Relaxed structures: I4/mmm Gd2BiO2(101) on P-3m1 CaZn2As2(0001)

4 cells of Gd2BiO2(101) on 7 of CaZn2As2(0001), with [11-1] along [1-100]; the film is strained by −0.8% and −4.3% in the plane and +3.2% along its normal. The learned potential PET-MAD placed the film on the substrate, for up to three pairs of terminations. DFT then relaxed up to 6 Å on each side of the interface, with the rest of the substrate held and the rest of the film rigid, and the same atoms of each slab alone.

The interface (56 As, 16 Bi, 28 Ca, 32 Gd, 32 O and 56 Zn atoms), relaxed in r2SCAN+rVV10:
220
Lattice="0 7.1596 0 -14.4675 -3.5798 0 0 0 56" pbc="T T F"
Zn -12.401 -2.385 7.387
Zn -10.334 1.195 7.387
Zn -6.2 1.195 7.387
Zn -2.067 1.195 7.387
Zn -8.267 4.774 7.387
Zn -4.133 4.774 7.387
Zn 0 4.774 7.387
As -10.337 -1.192 7.761
As -6.203 -1.193 7.761
As -12.403 2.387 7.761
As -8.27 2.387 7.761
As -4.136 2.387 7.761
As -0.003 2.387 7.761
As -2.07 5.967 7.761
Ca -14.465 -3.575 9.701
Ca -12.398 0.005 9.701
Ca -8.265 0.005 9.701
Ca -4.131 0.005 9.701
Ca -10.332 3.585 9.701
Ca -6.198 3.585 9.701
Ca -2.064 3.585 9.701
As -12.401 -2.386 11.502
As -10.334 1.193 11.502
As -6.2 1.193 11.502
As -2.067 1.193 11.502
As -8.267 4.773 11.502
As -4.134 4.773 11.502
As 0 4.773 11.502
Zn -10.334 -1.193 12.269
Zn -6.2 -1.193 12.269
Zn -12.401 2.386 12.269
Zn -8.267 2.386 12.269
Zn -4.134 2.386 12.269
Zn 0 2.386 12.269
Zn -2.067 5.966 12.269
Zn -12.401 -2.386 14.083
Zn -10.334 1.193 14.083
Zn -6.2 1.193 14.083
Zn -2.067 1.193 14.083
Zn -8.267 4.773 14.083
Zn -4.134 4.773 14.083
Zn 0 4.773 14.083
As -10.334 -1.193 14.855
As -6.2 -1.193 14.855
As -12.401 2.386 14.855
As -8.267 2.386 14.855
As -4.134 2.386 14.855
As 0 2.386 14.855
As -2.067 5.966 14.855
Ca -12.401 0 16.657
Ca -8.267 0 16.657
Ca -4.134 0 16.657
Ca 0 0 16.657
Ca -10.334 3.58 16.657
Ca -6.2 3.58 16.657
Ca -2.067 3.58 16.657
As -12.401 -2.386 18.459
As -10.334 1.193 18.459
As -6.2 1.193 18.459
As -2.067 1.193 18.459
As -8.267 4.773 18.459
As -4.134 4.773 18.459
As 0 4.773 18.459
Zn -10.334 -1.193 19.232
Zn -6.2 -1.193 19.232
Zn -12.401 2.386 19.232
Zn -8.267 2.386 19.232
Zn -4.134 2.386 19.232
Zn 0 2.386 19.232
Zn -2.067 5.966 19.232
Zn -12.401 -2.386 21.046
Zn -10.334 1.193 21.046
Zn -6.2 1.193 21.046
Zn -2.067 1.193 21.046
Zn -8.267 4.773 21.046
Zn -4.134 4.773 21.046
Zn 0 4.773 21.046
As -10.334 -1.193 21.818
As -6.2 -1.193 21.818
As -12.401 2.386 21.818
As -8.267 2.386 21.818
As -4.134 2.386 21.818
As 0 2.386 21.818
As -2.067 5.966 21.818
Ca -12.401 0 23.62
Ca -8.267 0 23.62
Ca -4.134 0 23.62
Ca 0 0 23.62
Ca -10.334 3.58 23.62
Ca -6.2 3.58 23.62
Ca -2.067 3.58 23.62
As -12.401 -2.386 25.422
As -10.334 1.193 25.422
As -6.2 1.193 25.422
As -2.067 1.193 25.422
As -8.267 4.773 25.422
As -4.134 4.773 25.422
As 0 4.773 25.422
Zn -10.334 -1.193 26.194
Zn -6.2 -1.193 26.194
Zn -12.401 2.386 26.194
Zn -8.267 2.386 26.194
Zn -4.134 2.386 26.194
Zn 0 2.386 26.194
Zn -2.067 5.966 26.194
Zn -12.401 -2.386 28.009
Zn -10.334 1.193 28.009
Zn -6.2 1.193 28.009
Zn -2.067 1.193 28.009
Zn -8.267 4.773 28.009
Zn -4.134 4.773 28.009
Zn 0 4.773 28.009
As -14.464 -1.184 28.759
As -10.334 -1.196 28.818
As -6.197 -1.202 28.777
As -12.402 2.389 28.773
As -8.275 2.372 28.788
As -4.127 2.379 28.763
As -2.069 5.965 28.758
Ca -0.037 0.044 30.539
Ca -8.2 -0.005 30.598
Ca -4.112 0.011 30.583
Ca -12.461 0.058 30.585
Ca -10.364 3.483 30.596
Ca -6.183 3.497 30.552
Ca -2.047 3.576 30.57
As -12.477 -2.342 32.332
As -14.459 1.354 32.346
As -8.275 4.638 32.329
As -4.155 4.718 32.272
As -2.056 1.228 32.44
Zn -10.333 -1.256 32.616
As -6.137 1.129 32.586
Zn -6.225 -1.425 32.927
As -10.331 1.16 32.923
Zn -2.151 5.777 33.04
Zn -0.056 2.699 33.228
Zn -4.036 2.51 33.331
Zn -8.168 2.344 33.359
Zn -12.494 2.428 33.449
Gd -4.419 -0.213 34.91
O -6.199 -1.522 34.995
Gd -8.303 -0.801 35.036
Gd -0.72 0.311 34.981
O -2.403 6.069 35.047
O -9.861 -2.319 35.178
Gd -11.951 -1.903 35.209
O -13.086 3.282 35.181
Bi -3.562 2.606 36.145
Bi -0.111 3.325 36.1
Bi -6.95 1.887 36.398
Bi -10.651 0.929 36.741
O -8.014 -1.657 37.044
O -4.348 -0.882 37.013
O -0.743 6.964 37.109
O -11.684 -2.754 37.197
Gd -9.544 3.919 37.237
Gd -5.957 4.807 37.184
Gd -2.321 5.457 37.341
Gd -13.112 2.744 37.461
Gd -1.134 1.365 38.735
Gd -12.021 -1.265 38.816
Gd -8.362 -0.321 38.809
Gd -4.733 0.54 38.759
O -9.886 -1.939 39.048
O -6.251 -1.048 39.02
O -2.665 -0.204 39.031
O -13.536 -2.892 39.074
Bi -10.889 1.696 40.002
Bi -7.198 2.652 40.034
Bi -0.113 4.361 40.046
Bi -3.603 3.514 40.077
O -11.842 -1.828 40.933
O -8.225 -0.933 40.933
O -4.608 -0.038 40.933
O -0.992 0.857 40.933
Gd -13.382 3.776 41.255
Gd -9.765 4.671 41.255
Gd -6.148 5.566 41.255
Gd -2.531 6.46 41.255
Gd -12.217 -0.307 42.566
Gd -8.601 0.587 42.566
Gd -4.984 1.482 42.566
Gd -1.367 2.377 42.566
O -13.758 -1.863 42.887
O -10.141 -0.969 42.887
O -6.524 -0.074 42.887
O -2.907 0.821 42.887
Bi -11.132 2.694 43.836
Bi -7.515 3.588 43.836
Bi -3.898 4.483 43.836
Bi -0.281 5.378 43.836
O -12.108 -0.781 44.763
O -8.491 0.114 44.763
O -4.874 1.009 44.763
O -1.257 1.904 44.763
Gd -13.631 -2.366 45.022
Gd -10.015 -1.471 45.022
Gd -6.398 -0.576 45.022
Gd -2.781 0.319 45.022
Gd -12.468 0.649 46.468
Gd -8.851 1.544 46.468
Gd -5.234 2.439 46.468
Gd -1.617 3.334 46.468
O -14.005 -0.885 46.669
O -10.388 0.01 46.669
O -6.771 0.905 46.669
O -3.154 1.8 46.669
Bi -11.358 3.585 47.526
Bi -7.741 4.48 47.526
Bi -4.124 5.375 47.526
Bi -0.507 6.269 47.526
Gd -13.832 -1.57 48.653
Gd -10.215 -0.675 48.653
O -12.271 -0.123 48.672
Gd -6.598 0.22 48.653
O -8.654 0.772 48.672
Gd -2.981 1.115 48.653
O -5.037 1.667 48.672
O -1.421 2.562 48.672

The strained slab of I4/mmm Gd2BiO2(101) alone (16 Bi, 32 Gd and 32 O atoms), relaxed in r2SCAN+rVV10:
80
Lattice="0 7.1596 0 -14.4675 -3.5798 0 0 0 26.88" pbc="T T F"
O -13.335 3.65 6.609
O -9.718 4.545 6.609
O -6.101 5.44 6.609
O -2.485 6.335 6.609
Gd -11.785 -2.011 6.652
Gd -8.168 -1.116 6.652
Gd -4.552 -0.221 6.652
Gd -0.935 0.674 6.652
Bi -14.239 -0.098 7.892
Bi -10.622 0.797 7.892
Bi -7.006 1.692 7.892
Bi -3.389 2.587 7.892
O -11.596 -2.765 8.631
O -7.979 -1.87 8.631
O -4.362 -0.975 8.631
O -0.745 -0.08 8.631
Gd -13.125 2.83 8.805
Gd -9.508 3.725 8.805
Gd -5.892 4.619 8.805
Gd -2.275 5.514 8.805
Gd -11.969 -1.292 10.311
Gd -8.352 -0.397 10.311
Gd -4.735 0.498 10.311
Gd -1.118 1.393 10.311
O -13.484 -2.915 10.564
O -9.867 -2.021 10.564
O -6.25 -1.126 10.564
O -2.633 -0.231 10.564
Bi -10.856 1.694 11.657
Bi -7.239 2.589 11.657
Bi -3.622 3.484 11.657
Bi -0.005 4.379 11.657
O -11.826 -1.858 12.458
O -8.21 -0.963 12.458
O -4.593 -0.068 12.458
O -0.976 0.827 12.458
Gd -13.366 3.746 12.78
Gd -9.749 4.641 12.78
Gd -6.132 5.536 12.78
Gd -2.515 6.431 12.78
Gd -12.202 -0.337 14.091
Gd -8.585 0.558 14.091
Gd -4.968 1.453 14.091
Gd -1.351 2.348 14.091
O -13.742 -1.893 14.412
O -10.125 -0.998 14.412
O -6.508 -0.103 14.412
O -2.891 0.792 14.412
Bi -11.116 2.664 15.361
Bi -7.499 3.559 15.361
Bi -3.882 4.454 15.361
Bi -0.265 5.349 15.361
O -12.092 -0.811 16.288
O -8.475 0.084 16.288
O -4.858 0.979 16.288
O -1.241 1.874 16.288
Gd -13.616 -2.395 16.547
Gd -9.999 -1.5 16.547
Gd -6.382 -0.605 16.547
Gd -2.765 0.29 16.547
Gd -12.452 0.62 17.992
Gd -8.835 1.515 17.992
Gd -5.218 2.41 17.992
Gd -1.601 3.305 17.992
O -13.989 -0.914 18.194
O -10.372 -0.019 18.194
O -6.755 0.876 18.194
O -3.138 1.771 18.194
Bi -11.342 3.555 19.051
Bi -7.725 4.45 19.051
Bi -4.108 5.345 19.051
Bi -0.491 6.24 19.051
Gd -13.816 -1.6 20.177
Gd -10.199 -0.705 20.177
O -12.255 -0.153 20.197
Gd -6.582 0.19 20.177
O -8.638 0.742 20.197
Gd -2.965 1.085 20.177
O -5.022 1.637 20.197
O -1.405 2.532 20.197

The interface (56 As, 16 Bi, 28 Ca, 32 Gd, 32 O and 56 Zn atoms), relaxed in r2SCAN+rVV10:
220
Lattice="0 7.1596 0 -14.4675 -3.5798 0 0 0 56" pbc="T T F"
Zn -12.401 -2.385 7.47
Zn -10.334 1.195 7.47
Zn -6.2 1.195 7.47
Zn -2.067 1.195 7.47
Zn -8.267 4.774 7.47
Zn -4.133 4.774 7.47
Zn 0 4.774 7.47
As -10.337 -1.192 7.844
As -6.203 -1.193 7.844
As -12.403 2.387 7.844
As -8.27 2.387 7.844
As -4.136 2.387 7.844
As -0.003 2.387 7.844
As -2.07 5.967 7.844
Ca -14.465 -3.575 9.784
Ca -12.398 0.005 9.784
Ca -8.265 0.005 9.784
Ca -4.131 0.005 9.784
Ca -10.332 3.585 9.784
Ca -6.198 3.585 9.784
Ca -2.064 3.585 9.784
As -12.401 -2.386 11.585
As -10.334 1.193 11.585
As -6.2 1.193 11.585
As -2.067 1.193 11.585
As -8.267 4.773 11.585
As -4.134 4.773 11.585
As 0 4.773 11.585
Zn -10.334 -1.193 12.352
Zn -6.2 -1.193 12.352
Zn -12.401 2.386 12.352
Zn -8.267 2.386 12.352
Zn -4.134 2.386 12.352
Zn 0 2.386 12.352
Zn -2.067 5.966 12.352
Zn -12.401 -2.386 14.166
Zn -10.334 1.193 14.166
Zn -6.2 1.193 14.166
Zn -2.067 1.193 14.166
Zn -8.267 4.773 14.166
Zn -4.134 4.773 14.166
Zn 0 4.773 14.166
As -10.334 -1.193 14.938
As -6.2 -1.193 14.938
As -12.401 2.386 14.938
As -8.267 2.386 14.938
As -4.134 2.386 14.938
As 0 2.386 14.938
As -2.067 5.966 14.938
Ca -12.401 0 16.74
Ca -8.267 0 16.74
Ca -4.134 0 16.74
Ca 0 0 16.74
Ca -10.334 3.58 16.74
Ca -6.2 3.58 16.74
Ca -2.067 3.58 16.74
As -12.401 -2.386 18.542
As -10.334 1.193 18.542
As -6.2 1.193 18.542
As -2.067 1.193 18.542
As -8.267 4.773 18.542
As -4.134 4.773 18.542
As 0 4.773 18.542
Zn -10.334 -1.193 19.315
Zn -6.2 -1.193 19.315
Zn -12.401 2.386 19.315
Zn -8.267 2.386 19.315
Zn -4.134 2.386 19.315
Zn 0 2.386 19.315
Zn -2.067 5.966 19.315
Zn -12.401 -2.386 21.129
Zn -10.334 1.193 21.129
Zn -6.2 1.193 21.129
Zn -2.067 1.193 21.129
Zn -8.267 4.773 21.129
Zn -4.134 4.773 21.129
Zn 0 4.773 21.129
As -10.334 -1.193 21.901
As -6.2 -1.193 21.901
As -12.401 2.386 21.901
As -8.267 2.386 21.901
As -4.134 2.386 21.901
As 0 2.386 21.901
As -2.067 5.966 21.901
Ca -12.401 0 23.703
Ca -8.267 0 23.703
Ca -4.134 0 23.703
Ca 0 0 23.703
Ca -10.334 3.58 23.703
Ca -6.2 3.58 23.703
Ca -2.067 3.58 23.703
As -12.401 -2.386 25.505
As -10.334 1.193 25.505
As -6.2 1.193 25.505
As -2.067 1.193 25.505
As -8.267 4.773 25.505
As -4.134 4.773 25.505
As 0 4.773 25.505
Zn -10.334 -1.193 26.277
Zn -6.2 -1.193 26.277
Zn -12.401 2.386 26.277
Zn -8.267 2.386 26.277
Zn -4.134 2.386 26.277
Zn 0 2.386 26.277
Zn -2.067 5.966 26.277
Zn -12.401 -2.386 28.092
Zn -10.334 1.193 28.092
Zn -6.2 1.193 28.092
Zn -2.067 1.193 28.092
Zn -8.267 4.773 28.092
Zn -4.134 4.773 28.092
Zn 0 4.773 28.092
As -14.458 -1.205 28.847
As -10.324 -1.189 28.841
As -6.206 -1.188 28.866
As -12.398 2.392 28.857
As -8.276 2.389 28.864
As -4.15 2.371 28.881
As -2.065 5.97 28.86
Ca -12.339 -0.002 30.639
Ca -2.038 3.549 30.574
Ca -4.15 -0.067 30.66
Ca -8.295 0.048 30.711
Ca -14.446 3.574 30.655
Ca -6.29 3.613 30.667
Ca -10.357 3.66 30.704
As -4.052 4.684 32.332
As -14.435 1.145 32.378
As -8.294 4.917 32.448
As -10.395 1.197 32.49
As -12.369 -2.266 32.622
As -2.121 1.176 32.76
Zn -4.25 2.282 32.773
Zn -0.021 2.336 32.888
As -6.321 1.115 32.992
Zn -12.434 2.5 33.039
Zn -8.51 2.592 33.08
Zn -2.011 5.904 33.064
Zn -6.121 -1.489 33.292
Zn -10.281 -1.093 33.674
O -12.563 2.43 35.031
O -5.596 4.665 35.03
O -1.863 5.441 35.001
O -8.901 3.117 35.064
Gd -3.469 4.007 35.344
Gd -14.248 1.113 35.429
Gd -10.505 1.693 35.526
Gd -6.833 2.855 35.592
Gd -12.954 -3.029 36.594
Gd -9.43 -2.203 36.597
Gd -2.199 -0.192 36.676
Gd -5.9 -1.068 36.767
O -10.925 3.414 36.947
O -3.781 5.449 36.938
O -0.117 6.275 36.903
O -7.355 4.442 37.018
Bi -1.079 2.721 37.635
Bi -4.54 1.887 37.693
Bi -12.103 -0.075 37.766
Bi -8.317 0.863 37.834
O -12.929 3.71 38.795
O -9.341 4.599 38.836
O -2.075 6.416 38.815
O -5.697 5.498 38.867
Gd -14.455 2.16 39.185
Gd -10.846 3.024 39.216
Gd -7.256 3.93 39.241
Gd -3.609 4.848 39.195
Gd -13.333 -1.855 40.436
Gd -9.716 -0.96 40.436
Gd -6.1 -0.065 40.436
Gd -2.483 0.83 40.436
O -11.257 -2.516 40.757
O -7.64 -1.621 40.757
O -4.023 -0.726 40.757
O -0.406 0.169 40.757
Bi -12.247 1.146 41.706
Bi -8.63 2.041 41.706
Bi -5.014 2.936 41.706
Bi -1.397 3.831 41.706
O -13.234 -2.352 42.653
O -9.617 -1.457 42.653
O -6 -0.562 42.653
O -2.383 0.333 42.653
Gd -11.156 4.147 42.975
Gd -7.54 5.042 42.975
Gd -3.923 5.937 42.975
Gd -0.306 6.832 42.975
Gd -13.616 -0.847 44.225
Gd -9.999 0.048 44.225
Gd -6.382 0.943 44.225
Gd -2.766 1.838 44.225
O -11.536 -1.482 44.554
O -7.92 -0.587 44.554
O -4.303 0.308 44.554
O -0.686 1.203 44.554
Bi -12.503 2.12 45.553
Bi -8.887 3.015 45.553
Bi -5.27 3.91 45.553
Bi -1.653 4.805 45.553
O -13.501 -1.314 46.431
O -9.885 -0.419 46.431
O -6.268 0.476 46.431
O -2.651 1.371 46.431
Gd -11.415 -1.977 46.73
Gd -7.799 -1.082 46.73
Gd -4.182 -0.187 46.73
Gd -0.565 0.708 46.73
Gd -13.807 -0.132 48.212
Gd -10.19 0.763 48.212
Gd -6.573 1.658 48.212
Gd -2.957 2.553 48.212
O -11.752 -0.67 48.487
O -8.135 0.225 48.487
O -4.518 1.12 48.487
O -0.902 2.015 48.487
Bi -12.708 2.878 48.609
Bi -9.092 3.773 48.609
Bi -5.475 4.668 48.609
Bi -1.858 5.563 48.609

The strained slab of I4/mmm Gd2BiO2(101) alone (16 Bi, 32 Gd and 32 O atoms), relaxed in r2SCAN+rVV10:
80
Lattice="0 7.1596 0 -14.4675 -3.5798 0 0 0 26.88" pbc="T T F"
O -12.693 2.719 6.604
O -9.076 3.614 6.604
O -5.459 4.509 6.604
O -1.842 5.404 6.604
Gd -14.255 1.27 7.079
Gd -10.638 2.166 7.079
Gd -7.021 3.06 7.079
Gd -3.404 3.955 7.079
Gd -13.082 -2.908 8.315
Gd -9.465 -2.013 8.315
Gd -5.848 -1.118 8.315
Gd -2.231 -0.223 8.315
O -11.001 3.607 8.611
O -7.385 4.502 8.611
O -3.768 5.397 8.611
O -0.151 6.292 8.611
Bi -11.964 0.057 9.219
Bi -8.347 0.952 9.219
Bi -4.73 1.847 9.219
Bi -1.113 2.742 9.219
O -12.964 3.766 10.466
O -9.347 4.66 10.466
O -5.73 5.555 10.466
O -2.113 6.45 10.466
Gd -10.878 3.095 10.879
Gd -7.261 3.99 10.879
Gd -3.644 4.885 10.879
Gd -0.028 5.78 10.879
Gd -13.365 -1.777 12.055
Gd -9.748 -0.883 12.055
Gd -6.132 0.012 12.055
Gd -2.515 0.907 12.055
O -11.289 -2.438 12.376
O -7.672 -1.544 12.376
O -4.055 -0.649 12.376
O -0.438 0.246 12.376
Bi -12.279 1.224 13.325
Bi -8.662 2.119 13.325
Bi -5.046 3.013 13.325
Bi -1.429 3.908 13.325
O -13.266 -2.274 14.273
O -9.649 -1.379 14.273
O -6.032 -0.484 14.273
O -2.415 0.41 14.273
Gd -11.188 4.224 14.594
Gd -7.572 5.119 14.594
Gd -3.955 6.014 14.594
Gd -0.338 6.909 14.594
Gd -13.648 -0.769 15.844
Gd -10.031 0.126 15.844
Gd -6.415 1.021 15.844
Gd -2.798 1.916 15.844
O -11.568 -1.405 16.173
O -7.952 -0.51 16.173
O -4.335 0.385 16.173
O -0.718 1.28 16.173
Bi -12.536 2.198 17.173
Bi -8.919 3.093 17.173
Bi -5.302 3.988 17.173
Bi -1.685 4.883 17.173
O -13.533 -1.236 18.05
O -9.917 -0.341 18.05
O -6.3 0.554 18.05
O -2.683 1.449 18.05
Gd -11.447 -1.9 18.349
Gd -7.831 -1.005 18.349
Gd -4.214 -0.11 18.349
Gd -0.597 0.785 18.349
Gd -13.839 -0.055 19.831
Gd -10.222 0.84 19.831
Gd -6.605 1.735 19.831
Gd -2.989 2.63 19.831
O -11.784 -0.592 20.106
O -8.167 0.303 20.106
O -4.55 1.198 20.106
O -0.934 2.093 20.106
Bi -12.74 2.955 20.228
Bi -9.124 3.85 20.228
Bi -5.507 4.745 20.228
Bi -1.89 5.64 20.228

The interface (56 As, 16 Bi, 28 Ca, 32 Gd, 32 O and 56 Zn atoms), relaxed in r2SCAN+rVV10:
220
Lattice="0 7.1596 0 -14.4675 -3.5798 0 0 0 56" pbc="T T F"
Zn -12.401 -2.385 7.225
Zn -10.334 1.195 7.225
Zn -6.2 1.195 7.225
Zn -2.067 1.195 7.225
Zn -8.267 4.774 7.225
Zn -4.133 4.774 7.225
Zn 0 4.774 7.225
As -10.337 -1.192 7.599
As -6.203 -1.193 7.599
As -12.403 2.387 7.599
As -8.27 2.387 7.599
As -4.136 2.387 7.599
As -0.003 2.387 7.599
As -2.07 5.967 7.599
Ca -14.465 -3.575 9.538
Ca -12.398 0.005 9.538
Ca -8.265 0.005 9.538
Ca -4.131 0.005 9.538
Ca -10.332 3.585 9.538
Ca -6.198 3.585 9.538
Ca -2.064 3.585 9.538
As -12.401 -2.386 11.339
As -10.334 1.193 11.339
As -6.2 1.193 11.339
As -2.067 1.193 11.339
As -8.267 4.773 11.339
As -4.134 4.773 11.339
As 0 4.773 11.339
Zn -10.334 -1.193 12.106
Zn -6.2 -1.193 12.106
Zn -12.401 2.386 12.106
Zn -8.267 2.386 12.106
Zn -4.134 2.386 12.106
Zn 0 2.386 12.106
Zn -2.067 5.966 12.106
Zn -12.401 -2.386 13.921
Zn -10.334 1.193 13.921
Zn -6.2 1.193 13.921
Zn -2.067 1.193 13.921
Zn -8.267 4.773 13.921
Zn -4.134 4.773 13.921
Zn 0 4.773 13.921
As -10.334 -1.193 14.693
As -6.2 -1.193 14.693
As -12.401 2.386 14.693
As -8.267 2.386 14.693
As -4.134 2.386 14.693
As 0 2.386 14.693
As -2.067 5.966 14.693
Ca -12.401 0 16.495
Ca -8.267 0 16.495
Ca -4.134 0 16.495
Ca 0 0 16.495
Ca -10.334 3.58 16.495
Ca -6.2 3.58 16.495
Ca -2.067 3.58 16.495
As -12.401 -2.386 18.297
As -10.334 1.193 18.297
As -6.2 1.193 18.297
As -2.067 1.193 18.297
As -8.267 4.773 18.297
As -4.134 4.773 18.297
As 0 4.773 18.297
Zn -10.334 -1.193 19.069
Zn -6.2 -1.193 19.069
Zn -12.401 2.386 19.069
Zn -8.267 2.386 19.069
Zn -4.134 2.386 19.069
Zn 0 2.386 19.069
Zn -2.067 5.966 19.069
Zn -12.401 -2.386 20.884
Zn -10.334 1.193 20.884
Zn -6.2 1.193 20.884
Zn -2.067 1.193 20.884
Zn -8.267 4.773 20.884
Zn -4.134 4.773 20.884
Zn 0 4.773 20.884
As -10.334 -1.193 21.656
As -6.2 -1.193 21.656
As -12.401 2.386 21.656
As -8.267 2.386 21.656
As -4.134 2.386 21.656
As 0 2.386 21.656
As -2.067 5.966 21.656
Ca -12.401 0 23.458
Ca -8.267 0 23.458
Ca -4.134 0 23.458
Ca 0 0 23.458
Ca -10.334 3.58 23.458
Ca -6.2 3.58 23.458
Ca -2.067 3.58 23.458
As -12.401 -2.386 25.26
As -10.334 1.193 25.26
As -6.2 1.193 25.26
As -2.067 1.193 25.26
As -8.267 4.773 25.26
As -4.134 4.773 25.26
As 0 4.773 25.26
Zn -10.334 -1.193 26.032
Zn -6.2 -1.193 26.032
Zn -12.401 2.386 26.032
Zn -8.267 2.386 26.032
Zn -4.134 2.386 26.032
Zn 0 2.386 26.032
Zn -2.067 5.966 26.032
Zn -12.401 -2.386 27.846
Zn -10.334 1.193 27.846
Zn -6.2 1.193 27.846
Zn -2.067 1.193 27.846
Zn -8.267 4.773 27.846
Zn -4.134 4.773 27.846
Zn 0 4.773 27.846
As -10.332 -1.199 28.62
As -6.197 -1.192 28.609
As -12.406 2.381 28.611
As -8.262 2.389 28.608
As -4.135 2.395 28.605
As -0.004 2.38 28.628
As -2.075 5.966 28.615
Ca -12.397 0.007 30.41
Ca -8.237 0.021 30.405
Ca -4.155 0.054 30.412
Ca -10.336 3.529 30.392
Ca -6.19 3.594 30.414
Ca -2.094 3.598 30.42
Ca -0.035 7.1 30.404
As -12.446 -2.509 32.234
As -10.274 1.157 32.248
As -8.271 4.759 32.212
As -4.109 4.874 32.239
As -6.216 1.275 32.294
As -2.216 1.262 32.313
As -14.412 1.156 32.363
Zn -0.087 2.28 32.577
Zn -10.375 -1.26 32.677
Zn -6.162 -1.115 32.834
Zn -1.993 6.007 32.938
Zn -12.301 2.271 33.142
Zn -8.263 2.443 33.05
Zn -4.292 2.598 33.075
O -11.979 1.558 35.084
O -8.256 2.191 35.087
O -4.576 2.811 35.138
Bi -7.633 -1.533 35.204
Bi -3.773 -0.754 35.188
Gd -13.556 0.037 35.24
Bi -14.29 -3.098 35.295
Gd -9.924 0.805 35.294
O -1.19 3.881 35.346
Bi -11.058 -2.219 35.375
Gd -6.206 1.357 35.447
Gd -2.505 2.216 35.645
Gd -5.004 4.183 37.04
Gd -8.594 3.364 37.104
Gd -1.445 5.17 37.109
Gd -12.234 2.551 37.174
O -13.731 0.916 37.288
O -10.136 1.769 37.291
O -6.525 2.591 37.293
O -2.932 3.506 37.393
Bi -7.345 -0.791 38.316
Bi -3.936 0.057 38.282
Bi -0.326 0.983 38.373
Bi -11.015 -1.662 38.473
O -12.073 1.889 39.295
O -8.456 2.792 39.272
O -4.869 3.686 39.264
O -1.243 4.574 39.276
Gd -13.62 0.328 39.524
Gd -9.981 1.225 39.555
Gd -6.376 2.117 39.562
Gd -2.781 3.004 39.581
Gd -12.467 3.424 40.886
Gd -8.85 4.319 40.886
Gd -5.233 5.214 40.886
Gd -1.616 6.109 40.886
O -14.007 1.868 41.207
O -10.39 2.763 41.207
O -6.773 3.658 41.207
O -3.156 4.553 41.207
Bi -11.381 -0.735 42.156
Bi -7.764 0.16 42.156
Bi -4.147 1.055 42.156
Bi -0.53 1.95 42.156
O -12.367 2.927 43.103
O -8.75 3.822 43.103
O -5.133 4.717 43.103
O -1.516 5.612 43.103
Gd -13.907 1.371 43.425
Gd -10.29 2.266 43.425
Gd -6.673 3.161 43.425
Gd -3.056 4.056 43.425
Gd -12.768 -2.654 44.575
Gd -9.151 -1.759 44.575
Gd -5.534 -0.864 44.575
Gd -1.917 0.031 44.575
O -14.306 2.978 44.998
O -10.689 3.873 44.998
O -7.073 4.768 44.998
O -3.456 5.663 44.998
Bi -11.698 0.439 46.237
Bi -8.081 1.334 46.237
Bi -4.465 2.229 46.237
Bi -0.848 3.124 46.237
O -12.656 -3.121 46.844
O -9.039 -2.226 46.844
O -5.422 -1.331 46.844
O -1.805 -0.436 46.844
Gd -14.201 2.533 47.129
Gd -10.584 3.428 47.129
Gd -6.967 4.323 47.129
Gd -3.35 5.218 47.129
Gd -13.011 -1.707 48.36
Gd -9.394 -0.812 48.36
Gd -5.777 0.083 48.36
Gd -2.16 0.978 48.36
O -10.965 -2.222 48.83
O -7.348 -1.327 48.83
O -3.731 -0.432 48.83
O -0.114 0.463 48.83

The strained slab of I4/mmm Gd2BiO2(101) alone (16 Bi, 32 Gd and 32 O atoms), relaxed in r2SCAN+rVV10:
80
Lattice="0 7.1596 0 -14.4675 -3.5798 0 0 0 26.88" pbc="T T F"
Bi -10.92 -2.484 6.587
Bi -7.304 -1.589 6.587
Bi -3.686 -0.694 6.587
Bi -0.07 0.2 6.587
O -11.876 1.092 6.693
O -8.259 1.987 6.693
O -4.642 2.882 6.693
O -1.025 3.777 6.693
Gd -13.433 -0.368 6.971
Gd -9.816 0.527 6.97
Gd -6.199 1.422 6.97
Gd -2.582 2.317 6.97
Gd -12.217 2.405 8.485
Gd -8.6 3.3 8.486
Gd -4.984 4.195 8.485
Gd -1.367 5.09 8.485
O -13.736 0.805 8.793
O -10.12 1.7 8.793
O -6.503 2.595 8.793
O -2.886 3.49 8.793
Bi -11.109 -1.731 9.648
Bi -7.492 -0.836 9.648
Bi -3.876 0.059 9.648
Bi -0.259 0.954 9.648
O -12.081 1.87 10.695
O -8.464 2.765 10.695
O -4.847 3.66 10.695
O -1.23 4.555 10.695
Gd -13.61 0.304 10.987
Gd -9.994 1.199 10.987
Gd -6.377 2.094 10.987
Gd -2.76 2.989 10.987
Gd -12.463 3.413 12.28
Gd -8.846 4.308 12.28
Gd -5.229 5.203 12.28
Gd -1.612 6.098 12.28
O -14.003 1.857 12.601
O -10.386 2.752 12.601
O -6.769 3.647 12.601
O -3.153 4.542 12.601
Bi -11.377 -0.746 13.55
Bi -7.76 0.149 13.55
Bi -4.143 1.044 13.55
Bi -0.526 1.939 13.55
O -12.363 2.916 14.498
O -8.747 3.811 14.498
O -5.13 4.706 14.498
O -1.513 5.601 14.498
Gd -13.903 1.36 14.819
Gd -10.286 2.255 14.819
Gd -6.669 3.15 14.819
Gd -3.052 4.045 14.819
Gd -12.764 -2.664 15.969
Gd -9.148 -1.769 15.969
Gd -5.531 -0.874 15.969
Gd -1.914 0.02 15.969
O -14.303 2.967 16.392
O -10.686 3.862 16.392
O -7.069 4.757 16.392
O -3.452 5.652 16.392
Bi -11.695 0.429 17.631
Bi -8.078 1.324 17.631
Bi -4.461 2.219 17.631
Bi -0.844 3.113 17.631
O -12.652 4.028 18.238
O -9.035 4.923 18.238
O -5.418 5.818 18.238
O -1.802 6.713 18.238
Gd -14.197 2.522 18.522
Gd -10.581 3.417 18.522
Gd -6.964 4.312 18.522
Gd -3.347 5.207 18.522
Gd -13.007 -1.718 19.754
Gd -9.391 -0.823 19.754
Gd -5.774 0.072 19.754
Gd -2.157 0.967 19.754
O -10.961 -2.233 20.224
O -7.345 -1.338 20.224
O -3.728 -0.443 20.224
O -0.111 0.452 20.224
